Relaxed structures from a DFT study of Nb at the coincidence interface of Mo(110) with N-terminated wurtzite AlN(000-1)

They can include metastable forms and reference structures, such as a clean host or a free molecule. Learned potentials proposed many of the starting structures, and made any amorphous part.

A periodic cell (Al40Mo71N40Nb), relaxed in r2SCAN with the first 32 atoms held:
152
Lattice="-2.7286 7.7175 0 -10.9142 0 0 -1.0442 -0.6612 23.7837" pbc="T T T"
N -10.884 4.419 20.343
N -5.427 4.419 20.343
N -8.123 -0.19 20.369
N -2.667 -0.19 20.369
N -10.875 1.337 20.422
N -5.418 1.337 20.422
N -8.164 2.907 20.392
N -2.707 2.907 20.392
N -13.583 5.993 20.377
N -8.126 5.993 20.377
Al -9.059 1.349 21.027
Al -3.602 1.349 21.027
Al -11.819 2.879 21.017
Al -6.362 2.879 21.017
Al -9.093 4.477 21.002
Al -3.636 4.477 21.002
Al -11.752 5.965 21.004
Al -6.295 5.965 21.004
Al -11.789 -0.212 21.061
Al -6.333 -0.212 21.061
Mo -10.664 1.088 23.52
Mo -5.207 1.088 23.52
Mo -7.94 1.014 23.633
Mo -2.483 1.014 23.633
Mo -8.805 3.602 23.628
Mo -3.348 3.602 23.628
Mo -9.786 6.134 23.608
Mo -4.329 6.134 23.608
Mo -11.526 3.683 23.651
Mo -6.069 3.683 23.651
Mo -12.526 6.201 23.652
Mo -7.07 6.201 23.652
Mo -10.527 0.437 2.017
Mo -7.809 0.431 1.993
Mo -5.071 0.437 2.015
Mo -2.354 0.432 1.996
Mo -11.418 2.99 2.005
Mo -8.708 2.986 2.014
Mo -5.96 2.992 2.006
Mo -3.251 2.987 2.014
Mo -12.35 5.565 2.028
Mo -9.607 5.581 2.036
Mo -6.893 5.566 2.027
Mo -4.149 5.582 2.034
Mo -9.608 1.707 4.233
Mo -6.887 1.713 4.249
Mo -4.153 1.711 4.239
Mo -1.428 1.714 4.246
Mo -7.796 4.285 4.241
Mo -2.339 4.285 4.24
Mo -11.438 6.858 4.25
Mo -8.71 6.864 4.239
Mo -5.982 6.863 4.245
Mo -3.255 6.864 4.237
Mo -10.519 4.28 4.25
Mo -5.066 4.284 4.25
Mo -11.431 2.996 6.446
Mo -10.523 0.432 6.48
Mo -7.792 0.429 6.475
Mo -5.07 0.428 6.484
Mo -2.34 0.426 6.473
Mo -8.7 2.999 6.482
Mo -5.982 3.001 6.452
Mo -3.251 2.993 6.469
Mo -12.338 5.577 6.453
Mo -9.616 5.571 6.477
Mo -6.889 5.571 6.465
Mo -4.167 5.576 6.473
Mo -9.636 1.719 8.688
Mo -6.917 1.707 8.726
Mo -4.19 1.712 8.692
Mo -1.454 1.689 8.725
Mo -10.501 4.298 8.693
Mo -7.791 4.28 8.685
Mo -5.076 4.3 8.693
Nb -2.336 4.281 8.69
Mo -8.684 6.847 8.706
Mo -11.407 6.88 8.728
Mo -5.959 6.872 8.725
Mo -3.235 6.865 8.705
Mo -10.585 0.404 10.892
Mo -5.134 0.385 10.883
Mo -7.744 0.47 10.869
Mo -2.29 0.462 10.873
Mo -11.522 2.991 10.919
Mo -8.841 2.983 10.903
Mo -6.08 3.001 10.909
Mo -3.406 2.962 10.916
Mo -9.55 5.494 10.896
Mo -4.103 5.503 10.912
Mo -12.189 5.618 10.897
Mo -6.742 5.599 10.886
N -6.368 -0.172 12.827
N -0.912 -0.176 12.824
N -9.032 1.343 12.763
N -3.571 1.343 12.766
N -9.081 4.412 12.88
N -3.624 4.412 12.879
N -11.773 2.901 13.034
N -6.317 2.899 13.033
N -11.831 5.956 13.023
N -6.375 5.954 13.016
Al -8.168 -0.213 13.507
Al -2.714 -0.216 13.508
Al -10.867 1.36 13.495
Al -5.409 1.36 13.492
Al -8.11 2.892 13.534
Al -2.651 2.893 13.536
Al -10.875 4.434 13.533
Al -5.421 4.432 13.531
Al -13.629 5.971 13.491
Al -8.173 5.972 13.488
N -8.141 -0.179 15.39
N -2.684 -0.18 15.39
N -10.851 1.333 15.384
N -5.393 1.334 15.384
N -8.152 2.888 15.409
N -2.695 2.889 15.41
N -10.863 4.437 15.431
N -5.406 4.437 15.43
N -13.625 5.984 15.388
N -8.168 5.984 15.386
Al -6.336 -0.192 15.997
Al -0.88 -0.192 15.998
Al -9.065 1.349 16.017
Al -3.608 1.349 16.017
Al -11.786 2.884 15.991
Al -6.329 2.883 15.989
Al -9.067 4.441 16.01
Al -3.611 4.441 16.011
Al -11.803 5.983 15.977
Al -6.346 5.983 15.977
N -11.798 -0.189 17.883
N -6.341 -0.189 17.882
N -9.078 1.352 17.902
N -3.621 1.352 17.902
N -11.806 2.876 17.887
N -6.349 2.876 17.886
N -9.066 4.443 17.893
N -3.609 4.443 17.894
N -11.802 5.988 17.87
N -6.345 5.988 17.87
Al -8.143 -0.194 18.486
Al -2.686 -0.194 18.486
Al -10.882 1.342 18.51
Al -5.425 1.342 18.51
Al -8.156 2.899 18.497
Al -2.699 2.899 18.497
Al -10.886 4.433 18.463
Al -5.429 4.433 18.463
Al -13.601 5.989 18.488
Al -8.144 5.99 18.488

A slab (Al40Mo72N40Nb, net moment 1.5 μB), relaxed in r2SCAN with the first 32 atoms held:
153
Lattice="-2.7286 7.7175 0 -10.9142 0 0 0 0 34.56" pbc="T T F"
N -8.164 2.907 13.831
N -2.707 2.907 13.831
N -10.884 4.419 13.782
N -5.427 4.419 13.782
N -8.126 5.993 13.817
N -2.669 5.993 13.817
N -10.852 7.528 13.809
N -5.396 7.528 13.809
N -10.875 1.337 13.861
N -5.418 1.337 13.861
Al -9.093 4.477 14.441
Al -3.636 4.477 14.441
Al -11.752 5.965 14.443
Al -6.295 5.965 14.443
Al -9.059 1.349 14.467
Al -3.602 1.349 14.467
Al -11.819 2.879 14.457
Al -6.362 2.879 14.457
Al -9.062 7.506 14.5
Al -3.604 7.506 14.5
Mo -10.664 1.088 16.959
Mo -5.207 1.088 16.959
Mo -9.786 6.134 17.048
Mo -4.329 6.134 17.048
Mo -7.94 1.014 17.072
Mo -2.483 1.014 17.072
Mo -8.805 3.602 17.067
Mo -3.348 3.602 17.067
Mo -11.526 3.683 17.09
Mo -6.069 3.683 17.09
Mo -12.526 6.201 17.091
Mo -7.07 6.201 17.091
Nb -9.987 5.996 5.336
N -9.154 4.58 6.298
N -11.644 5.997 6.303
N -9.153 7.425 6.295
N -9.109 1.423 6.474
N -11.832 2.885 6.482
N -6.373 2.888 6.472
N -6.317 5.964 6.478
N -3.578 7.516 6.506
N -3.644 1.297 6.593
N -3.592 4.419 6.592
Al -10.9 1.361 6.864
Al -5.481 1.394 6.894
Al -8.137 2.885 6.867
Al -5.468 4.415 6.891
Al -2.697 6.021 6.904
Al -5.356 7.444 6.899
Al -2.65 2.85 6.957
Al -10.969 4.283 7.095
Al -7.97 5.999 7.07
Al -10.994 7.716 7.076
N -5.436 1.308 8.832
N -8.166 2.949 8.848
N -2.633 5.96 8.84
N -10.871 1.361 8.898
N -2.711 2.878 8.897
N -5.39 4.433 8.883
N -10.868 4.451 8.931
N -8.162 5.988 8.909
N -10.87 7.535 8.913
N -5.413 7.533 8.885
Al -3.626 1.331 9.423
Al -9.092 1.404 9.415
Al -11.816 2.859 9.432
Al -6.344 2.895 9.357
Al -3.601 4.436 9.419
Al -6.304 5.98 9.407
Al -3.593 7.53 9.362
Al -9.061 4.443 9.478
Al -11.794 5.991 9.477
Al -9.067 7.53 9.472
N -6.351 2.876 11.321
N -3.609 4.448 11.343
N -6.343 5.982 11.333
N -3.607 7.518 11.32
N -9.072 1.363 11.351
N -3.63 1.35 11.354
N -11.814 2.885 11.358
N -9.073 4.449 11.369
N -11.797 5.992 11.363
N -9.069 7.529 11.36
Al -10.883 1.338 11.894
Al -5.425 1.352 11.918
Al -8.149 2.9 11.908
Al -2.708 2.899 11.903
Al -10.889 4.429 11.896
Al -5.427 4.427 11.867
Al -8.136 5.991 11.912
Al -2.695 5.991 11.904
Al -10.874 7.54 11.91
Al -5.407 7.525 11.883
Mo -9.752 2.329 19.232
Mo -7.005 2.326 19.227
Mo -4.295 2.329 19.232
Mo -1.548 2.326 19.227
Mo -7.94 4.907 19.247
Mo -2.483 4.907 19.247
Mo -11.583 7.488 19.215
Mo -8.84 7.492 19.232
Mo -6.125 7.488 19.215
Mo -3.383 7.492 19.232
Mo -10.651 4.918 19.255
Mo -5.194 4.918 19.255
Mo -10.659 1.049 21.461
Mo -5.201 1.049 21.461
Mo -7.931 1.052 21.462
Mo -2.474 1.052 21.461
Mo -11.569 3.624 21.467
Mo -8.837 3.618 21.465
Mo -6.112 3.624 21.467
Mo -3.38 3.618 21.465
Mo -12.481 6.197 21.468
Mo -9.754 6.201 21.463
Mo -7.024 6.197 21.468
Mo -4.297 6.201 21.463
Mo -9.749 2.339 23.698
Mo -7.021 2.336 23.695
Mo -4.291 2.339 23.698
Mo -1.564 2.336 23.695
Mo -10.66 4.907 23.699
Mo -7.932 4.913 23.697
Mo -5.202 4.907 23.699
Mo -2.475 4.913 23.697
Mo -11.569 7.483 23.697
Mo -8.842 7.483 23.697
Mo -6.112 7.483 23.697
Mo -3.385 7.483 23.697
Mo -10.66 1.051 25.939
Mo -7.931 1.051 25.94
Mo -5.203 1.052 25.939
Mo -2.474 1.051 25.94
Mo -11.57 3.625 25.939
Mo -8.84 3.622 25.939
Mo -6.113 3.625 25.939
Mo -3.383 3.622 25.939
Mo -12.48 6.196 25.938
Mo -9.75 6.197 25.939
Mo -7.022 6.196 25.938
Mo -4.293 6.197 25.939
Mo -9.751 2.34 28.064
Mo -7.021 2.338 28.064
Mo -4.294 2.34 28.064
Mo -1.564 2.338 28.064
Mo -10.659 4.909 28.063
Mo -7.931 4.911 28.064
Mo -5.202 4.909 28.063
Mo -2.474 4.911 28.064
Mo -11.57 7.483 28.063
Mo -8.84 7.481 28.063
Mo -6.113 7.483 28.063
Mo -3.383 7.481 28.063

A slab (Al40Mo71N40Nb, net moment 6.3 μB), relaxed in r2SCAN with the first 32 atoms held:
152
Lattice="-2.7286 7.7175 0 -10.9142 0 0 0 0 34.56" pbc="T T F"
N -8.164 2.907 13.831
N -2.707 2.907 13.831
N -10.884 4.419 13.782
N -5.427 4.419 13.782
N -8.126 5.993 13.817
N -2.669 5.993 13.817
N -10.852 7.528 13.809
N -5.396 7.528 13.809
N -10.875 1.337 13.861
N -5.418 1.337 13.861
Al -9.093 4.477 14.441
Al -3.636 4.477 14.441
Al -11.752 5.965 14.443
Al -6.295 5.965 14.443
Al -9.059 1.349 14.467
Al -3.602 1.349 14.467
Al -11.819 2.879 14.457
Al -6.362 2.879 14.457
Al -9.062 7.506 14.5
Al -3.604 7.506 14.5
Mo -10.664 1.088 16.959
Mo -5.207 1.088 16.959
Mo -9.786 6.134 17.048
Mo -4.329 6.134 17.048
Mo -7.94 1.014 17.072
Mo -2.483 1.014 17.072
Mo -8.805 3.602 17.067
Mo -3.348 3.602 17.067
Mo -11.526 3.683 17.09
Mo -6.069 3.683 17.09
Mo -12.526 6.201 17.091
Mo -7.07 6.201 17.091
N -11.808 2.896 6.503
N -6.351 2.896 6.503
N -9.079 7.529 6.5
N -3.622 7.529 6.5
N -9.083 1.353 6.619
N -3.626 1.353 6.62
N -9.078 4.442 6.627
N -3.621 4.442 6.627
N -11.805 5.981 6.627
N -6.348 5.981 6.627
Al -10.947 1.353 6.898
Al -5.49 1.354 6.898
Al -8.089 2.896 6.956
Al -2.631 2.896 6.956
Al -10.915 4.376 6.964
Al -5.458 4.376 6.963
Al -8.186 6.047 6.956
Al -2.729 6.047 6.955
Al -10.816 7.528 6.954
Al -5.359 7.528 6.953
N -10.861 1.353 8.888
N -5.403 1.353 8.888
N -8.159 2.894 8.902
N -2.702 2.894 8.902
N -10.865 4.452 8.907
N -5.407 4.452 8.907
N -8.134 5.968 8.897
N -2.677 5.968 8.897
N -10.886 7.531 8.899
N -5.429 7.531 8.899
Al -9.081 1.353 9.441
Al -3.624 1.353 9.442
Al -11.793 2.887 9.399
Al -6.336 2.887 9.399
Al -9.064 4.439 9.443
Al -3.607 4.439 9.443
Al -11.794 5.987 9.441
Al -6.337 5.987 9.441
Al -9.06 7.532 9.393
Al -3.603 7.532 9.393
N -11.809 2.884 11.345
N -6.352 2.884 11.345
N -9.069 7.527 11.333
N -3.612 7.527 11.333
N -9.077 1.354 11.369
N -3.62 1.354 11.369
N -9.072 4.445 11.358
N -3.615 4.445 11.358
N -11.799 5.987 11.354
N -6.342 5.987 11.354
Al -10.883 1.344 11.902
Al -5.426 1.344 11.902
Al -8.156 2.901 11.903
Al -2.699 2.901 11.903
Al -10.887 4.431 11.88
Al -5.429 4.431 11.88
Al -8.147 5.992 11.896
Al -2.69 5.992 11.896
Al -10.867 7.529 11.895
Al -5.41 7.529 11.895
Mo -9.753 2.328 19.23
Mo -7.004 2.327 19.225
Mo -4.294 2.329 19.232
Mo -1.549 2.327 19.225
Mo -7.94 4.907 19.246
Mo -2.482 4.909 19.246
Mo -11.581 7.49 19.213
Mo -8.839 7.492 19.23
Mo -6.125 7.489 19.215
Mo -3.383 7.492 19.23
Mo -10.651 4.918 19.253
Mo -5.194 4.918 19.253
Mo -10.658 1.051 21.458
Mo -7.931 1.05 21.458
Mo -5.202 1.051 21.462
Mo -2.472 1.051 21.462
Mo -11.569 3.624 21.466
Mo -8.834 3.619 21.463
Mo -6.111 3.624 21.468
Mo -3.381 3.618 21.464
Mo -12.484 6.196 21.466
Mo -9.753 6.201 21.462
Mo -7.023 6.198 21.467
Mo -4.296 6.201 21.464
Mo -9.748 2.337 23.695
Mo -7.018 2.34 23.698
Mo -4.289 2.339 23.697
Mo -1.565 2.336 23.694
Mo -10.659 4.908 23.694
Mo -7.932 4.914 23.697
Mo -5.202 4.908 23.698
Mo -2.474 4.913 23.697
Mo -11.568 7.486 23.694
Mo -8.84 7.484 23.696
Mo -6.113 7.484 23.696
Mo -3.387 7.48 23.699
Mo -7.933 1.049 25.933
Mo -5.205 1.049 25.933
Mo -10.658 1.055 25.932
Mo -2.471 1.055 25.935
Mo -11.567 3.624 25.929
Mo -8.842 3.623 25.933
Mo -6.114 3.621 25.934
Mo -3.393 3.63 25.947
Mo -12.477 6.197 25.932
Mo -9.751 6.199 25.93
Mo -7.011 6.189 25.946
Mo -4.291 6.203 25.934
Mo -9.755 2.337 28.06
Mo -7.021 2.332 28.064
Mo -4.293 2.315 28.062
Mo -1.552 2.341 28.063
Mo -10.659 4.91 28.056
Mo -7.96 4.906 28.061
Mo -2.445 4.917 28.06
Mo -11.564 7.487 28.06
Mo -8.851 7.479 28.062
Mo -6.112 7.509 28.062
Mo -3.382 7.488 28.063
Nb -5.201 4.911 28.202

A slab (Al40Mo71N40Nb, net moment 1.5 μB), relaxed in r2SCAN with the first 32 atoms held:
152
Lattice="-2.7286 7.7175 0 -10.9142 0 0 0 0 34.56" pbc="T T F"
N -8.164 2.907 13.831
N -2.707 2.907 13.831
N -10.884 4.419 13.782
N -5.427 4.419 13.782
N -8.126 5.993 13.817
N -2.669 5.993 13.817
N -10.852 7.528 13.809
N -5.396 7.528 13.809
N -10.875 1.337 13.861
N -5.418 1.337 13.861
Al -9.093 4.477 14.441
Al -3.636 4.477 14.441
Al -11.752 5.965 14.443
Al -6.295 5.965 14.443
Al -9.059 1.349 14.467
Al -3.602 1.349 14.467
Al -11.819 2.879 14.457
Al -6.362 2.879 14.457
Al -9.062 7.506 14.5
Al -3.604 7.506 14.5
Mo -10.664 1.088 16.959
Mo -5.207 1.088 16.959
Mo -9.786 6.134 17.048
Mo -4.329 6.134 17.048
Mo -7.94 1.014 17.072
Mo -2.483 1.014 17.072
Mo -8.805 3.602 17.067
Mo -3.348 3.602 17.067
Mo -11.526 3.683 17.09
Mo -6.069 3.683 17.09
Mo -12.526 6.201 17.091
Mo -7.07 6.201 17.091
Nb -4.53 5.996 5.336
N -3.697 4.58 6.298
N -6.187 5.997 6.303
N -3.696 7.425 6.295
N -3.652 1.423 6.474
N -11.831 2.888 6.472
N -6.375 2.885 6.482
N -11.774 5.965 6.478
N -9.035 7.516 6.505
N -9.101 1.296 6.593
N -9.049 4.419 6.591
Al -10.938 1.394 6.894
Al -5.442 1.361 6.865
Al -2.68 2.885 6.867
Al -10.925 4.415 6.89
Al -8.154 6.021 6.904
Al -10.813 7.444 6.899
Al -8.107 2.85 6.957
Al -5.511 4.283 7.095
Al -2.513 5.999 7.07
Al -5.537 7.716 7.076
N -10.893 1.308 8.832
N -2.709 2.949 8.848
N -8.089 5.96 8.84
N -5.414 1.361 8.898
N -8.168 2.878 8.897
N -10.847 4.433 8.883
N -5.411 4.451 8.931
N -2.705 5.988 8.909
N -10.871 7.533 8.885
N -5.413 7.535 8.913
Al -9.083 1.331 9.423
Al -3.635 1.404 9.415
Al -11.801 2.895 9.357
Al -6.358 2.859 9.432
Al -9.058 4.436 9.418
Al -11.761 5.98 9.407
Al -9.05 7.53 9.361
Al -3.604 4.443 9.478
Al -6.337 5.991 9.477
Al -3.61 7.53 9.472
N -11.808 2.877 11.321
N -9.066 4.448 11.342
N -11.8 5.982 11.333
N -9.064 7.518 11.32
N -9.088 1.35 11.354
N -3.614 1.363 11.351
N -6.357 2.885 11.358
N -3.615 4.449 11.369
N -6.339 5.991 11.363
N -3.612 7.529 11.36
Al -5.425 1.338 11.894
Al -10.882 1.352 11.918
Al -8.166 2.899 11.903
Al -2.692 2.9 11.908
Al -10.884 4.427 11.867
Al -5.432 4.429 11.896
Al -8.152 5.991 11.904
Al -2.679 5.991 11.912
Al -10.864 7.525 11.883
Al -5.417 7.54 11.91
Mo -9.752 2.328 19.234
Mo -7.005 2.327 19.226
Mo -4.295 2.327 19.235
Mo -1.549 2.328 19.224
Mo -7.938 4.906 19.246
Mo -2.484 4.909 19.247
Mo -11.58 7.49 19.216
Mo -8.838 7.491 19.23
Mo -6.122 7.49 19.218
Mo -3.381 7.493 19.231
Mo -10.651 4.917 19.259
Mo -5.194 4.918 19.255
Mo -7.928 1.048 21.454
Mo -2.467 1.049 21.466
Mo -10.66 1.054 21.454
Mo -5.205 1.054 21.466
Mo -11.571 3.627 21.465
Mo -8.83 3.614 21.469
Mo -6.109 3.626 21.473
Mo -3.381 3.621 21.464
Mo -12.486 6.203 21.471
Mo -9.75 6.199 21.461
Mo -7.022 6.196 21.467
Mo -4.297 6.199 21.47
Mo -9.748 2.336 23.683
Mo -4.287 2.341 23.694
Mo -1.565 2.334 23.696
Mo -7.014 2.35 23.71
Mo -10.658 4.908 23.684
Mo -7.929 4.917 23.699
Mo -5.201 4.909 23.713
Mo -2.474 4.91 23.699
Mo -11.567 7.488 23.681
Mo -8.839 7.487 23.697
Mo -6.115 7.483 23.693
Mo -3.389 7.471 23.712
Mo -10.663 1.044 25.942
Mo -7.926 1.061 25.942
Mo -5.191 1.05 25.917
Mo -2.484 1.056 25.918
Mo -11.566 3.623 25.918
Mo -8.853 3.632 25.939
Mo -3.404 3.641 25.946
Mo -12.463 6.189 25.939
Mo -9.75 6.202 25.917
Mo -6.998 6.179 25.945
Mo -6.099 3.625 25.953
Mo -4.303 6.2 25.953
Mo -7.037 2.292 28.008
Mo -7.989 4.882 28.015
Mo -2.412 4.943 28.014
Mo -3.365 7.53 28.007
Mo -4.229 2.243 28.055
Mo -9.787 2.342 28.053
Mo -1.569 2.382 28.056
Mo -10.657 4.91 28.068
Mo -8.833 7.439 28.055
Mo -11.529 7.483 28.053
Mo -6.176 7.583 28.055
